Relaxed structures from a DFT study of Sn on W's site beside a vacancy of S in free-standing monolayer 2H-WS2

They can include metastable forms and reference structures, such as a clean host or a free molecule. Learned potentials proposed many of the starting structures, and made any amorphous part.

A slab (S71SnW35, charge -2), relaxed in rev-vdW-DF2:
107
Lattice="19.0394 0 0 -9.5197 16.4886 0 0 0 19" pbc="T T F"
S -0.002 2.069 7.717
S 3.188 1.831 8.03
S 15.85 1.831 8.031
S -1.617 4.642 7.973
S 1.617 4.64 7.973
S 0 7.378 8.04
S 6.345 1.836 8.097
S 9.519 1.836 8.111
S 12.694 1.836 8.098
S 4.769 4.589 8.078
S 7.935 4.581 8.112
S 11.104 4.58 8.112
S 14.27 4.589 8.079
S -3.18 7.347 8.075
S 3.18 7.347 8.074
S 6.349 7.332 8.108
S 9.52 7.328 8.121
S 12.691 7.331 8.108
S -4.751 10.072 8.105
S -1.586 10.096 8.085
S 1.586 10.096 8.085
S 4.751 10.072 8.104
S 7.93 10.073 8.124
S 11.11 10.073 8.124
S -6.314 12.795 8.095
S -3.165 12.826 8.105
S 0 12.835 8.098
S 3.165 12.826 8.105
S 6.314 12.795 8.095
S 9.52 12.818 8.146
S -7.937 15.51 8.123
S 7.937 15.51 8.125
S -4.756 15.56 8.086
S -1.586 15.577 8.103
S 1.586 15.577 8.103
S 4.755 15.56 8.087
W -1.539 2.82 9.486
W 1.538 2.819 9.485
W 3.198 0.029 9.635
W 15.84 0.028 9.637
W 4.734 2.759 9.644
W 14.304 2.759 9.645
W -3.158 5.506 9.633
W 0 5.512 9.569
W 3.157 5.506 9.633
W -1.583 8.253 9.644
W 1.583 8.253 9.644
W 9.519 0.003 9.68
Sn -0.003 0.377 9.742
W 7.925 2.747 9.682
W 11.113 2.747 9.682
W 6.337 5.496 9.675
W 9.519 5.493 9.69
W 12.702 5.496 9.675
W -4.748 8.24 9.674
W 4.748 8.24 9.674
W 7.927 8.239 9.692
W 11.112 8.239 9.692
W -6.319 10.984 9.69
W -3.163 10.99 9.676
W 0 10.999 9.667
W 3.163 10.99 9.676
W 6.319 10.984 9.69
W 9.52 10.985 9.7
W -7.873 13.671 9.694
W -4.753 13.733 9.68
W -1.582 13.745 9.677
W 1.582 13.744 9.678
W 4.752 13.733 9.681
W 7.874 13.671 9.695
W -3.183 16.485 9.67
W 3.182 16.485 9.671
S 6.309 1.837 11.237
S 12.73 1.837 11.238
S 3.05 1.872 11.162
S 15.988 1.873 11.163
S -1.526 4.545 11.154
S 1.527 4.544 11.153
S 4.726 4.579 11.226
S 14.313 4.579 11.227
S -3.146 7.314 11.229
S 0 7.306 11.195
S 3.146 7.314 11.228
S -1.576 10.067 11.24
S 1.576 10.067 11.24
S -4.778 15.591 11.241
S 4.777 15.59 11.242
S 9.519 1.834 11.255
S 7.92 4.577 11.256
S 11.118 4.577 11.256
S 6.33 7.321 11.255
S 9.52 7.324 11.265
S 12.709 7.321 11.256
S -4.736 10.062 11.258
S 4.736 10.061 11.258
S 7.92 10.07 11.266
S 11.119 10.07 11.266
S -6.3 12.795 11.282
S -3.162 12.825 11.252
S 0 12.825 11.251
S 3.161 12.824 11.253
S 6.3 12.795 11.283
S 9.52 12.822 11.252
S -7.89 15.516 11.263
S 7.888 15.515 11.264
S -1.595 15.579 11.25
S 1.594 15.579 11.251

A slab (S161SnW80, charge -2), relaxed in r2SCAN+rVV10:
242
Lattice="28.5298 0 0 -14.2649 24.7075 0 0 0 19" pbc="T T F"
S 0 2.059 7.716
S 3.185 1.83 8.03
S 25.345 1.83 8.03
S -1.615 4.638 7.975
S 1.615 4.638 7.975
S 0 7.378 8.045
S 6.339 1.831 8.11
S 9.508 1.83 8.141
S 19.021 1.83 8.141
S 22.191 1.831 8.109
S 4.766 4.588 8.084
S 7.928 4.576 8.129
S 20.602 4.576 8.129
S 23.764 4.588 8.084
S 3.182 7.35 8.081
S 6.346 7.33 8.121
S 9.512 7.321 8.146
S 19.018 7.321 8.146
S 22.184 7.33 8.12
S -3.182 7.35 8.081
S -4.76 10.081 8.121
S -1.589 10.098 8.099
S 1.589 10.098 8.099
S 4.76 10.081 8.122
S 7.927 10.069 8.143
S 20.602 10.069 8.143
S -6.339 12.816 8.143
S -3.171 12.827 8.13
S 0 12.833 8.123
S 3.171 12.827 8.13
S 6.339 12.816 8.143
S -7.917 15.551 8.15
S -4.751 15.561 8.145
S -1.584 15.568 8.141
S 1.584 15.568 8.141
S 4.751 15.561 8.145
S 7.917 15.551 8.15
S -9.492 18.284 8.144
S -6.329 18.297 8.146
S -3.165 18.305 8.148
S 0 18.309 8.149
S 3.165 18.305 8.148
S 6.329 18.297 8.146
S 9.492 18.284 8.144
S 12.672 18.288 8.149
S 15.858 18.288 8.149
S -11.061 21.009 8.113
S -7.909 21.036 8.137
S -4.746 21.045 8.145
S 4.746 21.045 8.145
S 7.909 21.036 8.137
S 11.06 21.009 8.113
S -12.678 23.728 8.114
S 12.678 23.728 8.114
S -9.5 23.774 8.098
S -6.335 23.789 8.131
S -3.168 23.793 8.149
S 3.168 23.793 8.149
S 6.335 23.789 8.131
S 9.5 23.774 8.098
S 12.679 1.831 8.154
S 15.85 1.831 8.154
S 11.095 4.575 8.151
S 14.265 4.574 8.158
S 17.434 4.574 8.151
S 12.68 7.319 8.158
S 15.849 7.319 8.158
S 11.096 10.064 8.157
S 14.265 10.063 8.161
S 17.434 10.064 8.156
S 9.509 12.809 8.154
S 12.679 12.807 8.16
S 15.85 12.807 8.16
S 19.021 12.809 8.153
S 11.09 15.549 8.154
S 14.265 15.549 8.157
S 17.439 15.549 8.154
S 14.265 21.026 8.15
S -1.582 21.05 8.151
S 1.582 21.05 8.151
S 0 23.795 8.154
W -1.533 2.812 9.473
W 1.533 2.812 9.474
W 3.191 0.03 9.623
W 25.339 0.029 9.623
W 4.724 2.758 9.637
W 23.806 2.758 9.637
W -3.154 5.504 9.622
W 0 5.509 9.556
W 3.154 5.504 9.622
W -1.583 8.251 9.637
W 1.583 8.251 9.637
W 9.503 0.001 9.703
W 12.678 0.001 9.715
W 15.852 0.001 9.715
W 19.026 0.001 9.702
Sn 0 0.361 9.69
W 7.909 2.745 9.689
W 11.087 2.744 9.711
W 14.265 2.744 9.718
W 17.442 2.744 9.711
W 20.621 2.745 9.688
W 6.328 5.494 9.674
W 9.501 5.489 9.705
W 12.677 5.488 9.718
W 15.853 5.488 9.718
W 19.028 5.489 9.704
W 22.202 5.494 9.673
W -4.748 8.242 9.672
W 4.748 8.242 9.672
W 7.918 8.236 9.7
W 11.091 8.233 9.716
W 14.265 8.232 9.722
W 17.439 8.233 9.716
W 20.611 8.236 9.699
W -6.335 10.982 9.699
W -3.167 10.989 9.68
W 0 10.992 9.669
W 3.167 10.989 9.68
W 6.335 10.982 9.699
W 9.506 10.979 9.714
W 12.678 10.977 9.722
W 15.851 10.977 9.722
W 19.024 10.979 9.714
W -7.919 13.723 9.712
W -4.751 13.729 9.703
W -1.584 13.733 9.695
W 1.583 13.733 9.695
W 4.75 13.729 9.703
W 7.918 13.723 9.712
W 11.09 13.722 9.719
W 14.265 13.722 9.721
W 17.439 13.722 9.719
W -9.499 16.462 9.713
W -6.332 16.469 9.711
W -3.166 16.474 9.709
W 0 16.476 9.707
W 3.166 16.474 9.709
W 6.331 16.469 9.711
W 9.499 16.462 9.713
W 12.675 16.464 9.715
W 15.855 16.464 9.715
W -11.068 19.206 9.703
W -7.912 19.209 9.706
W -4.749 19.217 9.711
W -1.583 19.22 9.713
W 1.583 19.22 9.713
W 4.749 19.217 9.711
W 7.912 19.209 9.706
W 11.068 19.206 9.703
W 14.265 19.206 9.705
W -12.631 21.893 9.686
W 12.631 21.893 9.686
W -9.504 21.954 9.686
W -6.334 21.962 9.7
W -3.169 21.964 9.712
W 0 21.965 9.716
W 3.169 21.964 9.711
W 6.334 21.962 9.7
W 9.504 21.954 9.686
W -7.939 24.703 9.674
W 7.939 24.703 9.674
S 3.041 1.87 11.139
S 25.488 1.87 11.139
S -1.523 4.538 11.126
S 1.522 4.538 11.126
S 6.289 1.837 11.226
S 22.241 1.837 11.226
S 4.713 4.576 11.207
S 23.817 4.576 11.207
S -3.144 7.31 11.207
S 0 7.301 11.172
S 3.144 7.31 11.207
S 6.317 7.316 11.244
S 22.212 7.316 11.244
S -4.74 10.06 11.247
S -1.578 10.057 11.225
S 1.578 10.057 11.225
S 4.74 10.06 11.247
S 14.265 21.046 11.237
S -12.654 23.752 11.23
S -9.539 23.814 11.226
S 9.539 23.814 11.226
S 12.654 23.752 11.23
S 9.486 1.832 11.262
S 12.673 1.831 11.277
S 15.857 1.831 11.277
S 19.043 1.832 11.262
S 7.897 4.573 11.251
S 11.082 4.573 11.273
S 14.265 4.573 11.28
S 17.448 4.573 11.273
S 20.633 4.573 11.25
S 9.495 7.316 11.269
S 12.675 7.317 11.281
S 15.855 7.317 11.281
S 19.034 7.316 11.269
S 7.912 10.061 11.267
S 11.088 10.062 11.28
S 14.265 10.063 11.284
S 17.442 10.062 11.279
S 20.617 10.061 11.267
S -6.33 12.806 11.268
S -3.163 12.807 11.256
S 0 12.806 11.25
S 3.163 12.807 11.257
S 6.33 12.806 11.268
S 9.502 12.807 11.278
S 12.677 12.809 11.282
S 15.853 12.809 11.282
S 19.028 12.807 11.277
S -7.914 15.551 11.276
S -4.748 15.554 11.271
S -1.582 15.554 11.267
S 1.582 15.554 11.267
S 4.747 15.554 11.271
S 7.914 15.551 11.276
S 11.088 15.554 11.278
S 14.265 15.557 11.278
S 17.441 15.554 11.278
S -9.494 18.294 11.272
S -6.332 18.301 11.273
S -3.167 18.302 11.274
S 0 18.302 11.275
S 3.167 18.302 11.274
S 6.332 18.301 11.273
S 9.494 18.294 11.272
S 12.671 18.3 11.267
S 15.859 18.3 11.267
S -11.061 21.028 11.27
S -1.586 21.05 11.276
S 1.586 21.05 11.276
S 11.061 21.028 11.27
S -7.922 21.052 11.258
S -4.756 21.051 11.271
S 4.756 21.051 11.27
S 7.922 21.052 11.258
S -6.361 23.8 11.253
S -3.18 23.796 11.272
S 0 23.795 11.278
S 3.179 23.796 11.272
S 6.361 23.8 11.253
